Relaxed surfaces of FeNi3 (I4/mmm)

Miller indices refer to the conventional cell with roughly a = 3.5 Å, c = 7.0 Å. A slab's termination, or an adsorbate's site, needn't be the most stable one. Unless it was free, the lattice is the bulk crystal's, which may come from another functional.

A (112) slab (6 Fe and 18 Ni atoms, net moment 30.9 μB), relaxed in r2SCAN:
24
Lattice="4.3006 0 0 0 4.9699 0 0 0 24.2807" pbc="T T F"
Fe 0.009 0 7.079
Ni 2.162 1.267 7.12
Ni 4.295 2.485 7.091
Ni 2.162 3.703 7.12
Ni 2.86 0 9.076
Ni 0.711 1.239 9.106
Fe 2.872 2.485 9.097
Ni 0.711 3.731 9.106
Fe 1.426 0 11.124
Ni 3.574 1.24 11.124
Ni 1.424 2.485 11.133
Ni 3.574 3.73 11.124
Ni 4.298 0 13.148
Ni 2.148 1.245 13.157
Fe 4.296 2.485 13.157
Ni 2.148 3.725 13.157
Fe 2.85 0 15.184
Ni 0.711 1.246 15.175
Ni 2.863 2.485 15.205
Ni 0.711 3.724 15.175
Ni 1.428 0 17.19
Ni 3.561 1.218 17.161
Fe 1.413 2.485 17.202
Ni 3.561 3.752 17.161

A (001) slab (3 Fe and 9 Ni atoms, net moment 15.7 μB), relaxed in r2SCAN with the first 4 atoms held:
12
Lattice="3.5143 0 0 0 3.5143 0 0 0 22.915" pbc="T T F"
Ni 1.757 0 10.58
Ni 0 1.757 10.58
Fe 0 0 12.335
Ni 1.757 1.757 12.335
Ni 1.757 0 7.14
Ni 0 1.757 7.14
Ni 0 0 8.804
Fe 1.757 1.757 8.814
Ni 1.757 0 14.104
Ni 0 1.757 14.104
Ni 0 0 15.786
Fe 1.757 1.757 15.857

A (111) slab (18 Fe and 54 Ni atoms, net moment 94.1 μB), relaxed in r2SCAN:
72
Lattice="4.9699 0 0 0 14.8937 0 0 0 24.6814" pbc="T T F"
Ni 2.485 14.845 7.227
Fe 0 14.855 7.189
Ni 1.241 5.33 7.747
Ni 3.729 5.33 7.747
Ni 1.266 12.83 7.726
Ni 3.704 12.83 7.726
Ni 0 3.318 8.246
Fe 2.485 3.291 8.266
Fe 0 10.763 8.255
Ni 2.485 10.751 8.268
Ni 1.241 1.27 8.812
Ni 3.729 1.27 8.812
Ni 1.266 8.709 8.845
Ni 3.704 8.709 8.845
Ni 2.485 6.645 9.34
Fe 0 6.656 9.371
Ni 0 14.06 9.421
Fe 2.485 14.067 9.45
Ni 1.25 4.556 9.996
Ni 3.72 4.556 9.996
Ni 1.238 11.99 10.024
Ni 3.732 11.99 10.024
Fe 0 2.481 10.577
Ni 2.485 2.481 10.596
Ni 0 9.903 10.558
Fe 2.485 9.924 10.57
Ni 1.241 0.415 11.184
Ni 3.729 0.415 11.184
Ni 1.242 7.839 11.166
Ni 3.728 7.839 11.166
Ni 0 5.781 11.749
Fe 2.485 5.792 11.721
Fe 0 13.24 11.773
Ni 2.485 13.236 11.778
Ni 1.242 3.719 12.341
Ni 3.728 3.719 12.341
Ni 1.235 11.166 12.341
Ni 3.735 11.166 12.341
Ni 0 1.658 12.932
Fe 0 9.093 12.909
Ni 2.485 9.097 12.904
Fe 2.485 1.647 12.961
Ni 1.241 7.023 13.497
Ni 3.729 7.023 13.497
Ni 1.242 14.493 13.515
Ni 3.728 14.493 13.515
Fe 0 4.958 14.104
Ni 2.485 4.958 14.086
Ni 0 12.43 14.123
Fe 2.485 12.408 14.112
Ni 1.25 2.882 14.685
Ni 3.72 2.882 14.685
Ni 1.238 10.343 14.658
Ni 3.732 10.343 14.658
Fe 2.485 8.266 15.231
Fe 0 0.783 15.311
Ni 2.485 0.794 15.342
Ni 0 8.273 15.261
Ni 1.266 13.624 15.836
Ni 3.704 13.624 15.836
Ni 1.241 6.169 15.869
Ni 3.729 6.169 15.869
Ni 0 4.121 16.435
Fe 2.485 4.148 16.416
Fe 0 11.569 16.427
Ni 2.485 11.582 16.413
Ni 1.241 2.108 16.934
Ni 3.729 2.108 16.934
Ni 1.266 9.503 16.956
Ni 3.704 9.503 16.956
Fe 0 7.478 17.493
Ni 2.485 7.487 17.455

A (213) slab (16 Fe and 48 Ni atoms, net moment 83.8 μB), relaxed in r2SCAN:
64
Lattice="4.3006 0 0 -1.4289 15.4517 0 0 0 24.5774" pbc="T T F"
Fe 0.079 0.073 7.227
Ni 2.166 1.271 7.497
Ni -0.741 8.981 7.557
Ni -0.001 2.421 7.762
Ni 1.423 10.118 7.789
Ni 2.162 3.591 8.092
Ni -0.731 11.297 8.108
Fe 0.01 4.803 8.377
Fe 1.418 12.491 8.375
Ni 2.156 6.016 8.725
Ni -0.754 13.706 8.701
Ni 1.4 14.865 8.924
Ni -0.004 7.174 8.991
Ni 2.13 8.354 9.336
Ni 0.72 0.646 9.383
Fe 2.875 1.862 9.69
Fe 0.005 9.585 9.717
Ni 0.722 3.068 10.024
Ni 2.144 10.796 10.029
Ni 2.87 4.277 10.302
Ni -0.007 12.003 10.334
Ni 2.128 13.191 10.64
Ni 0.718 5.471 10.652
Fe 2.88 6.669 10.961
Fe 0.001 14.391 10.986
Ni 3.573 0.132 11.311
Ni 0.714 7.861 11.323
Ni 2.849 9.051 11.637
Ni 1.429 1.337 11.654
Ni 3.581 2.538 11.958
Ni 0.704 10.256 11.98
Fe 1.437 3.735 12.287
Fe 2.856 11.452 12.291
Ni 3.589 4.932 12.597
Ni 0.713 12.65 12.619
Ni 1.445 6.137 12.94
Ni 2.865 13.851 12.924
Ni 3.579 7.327 13.254
Ni 0.721 15.055 13.266
Fe -0.008 0.797 13.591
Fe 1.414 8.519 13.616
Ni 2.165 1.997 13.937
Ni -0.725 9.717 13.925
Ni 0.001 3.184 14.244
Ni 1.424 10.91 14.275
Ni 2.15 4.391 14.548
Ni -0.729 12.12 14.553
Fe -0.012 5.602 14.861
Fe 1.419 13.325 14.887
Ni 2.164 6.833 15.242
Ni -0.727 14.542 15.195
Ni -0.003 8.014 15.586
Ni 2.894 0.323 15.654
Ni 0.747 1.481 15.877
Ni 2.137 9.171 15.852
Fe 2.876 2.697 16.202
Fe -0.017 10.385 16.201
Ni 0.724 3.89 16.469
Ni 2.131 11.597 16.485
Ni 2.871 5.069 16.788
Ni -0.006 12.766 16.816
Ni 0.734 6.207 17.021
Ni 2.128 13.916 17.081
Fe -0.086 15.114 17.35
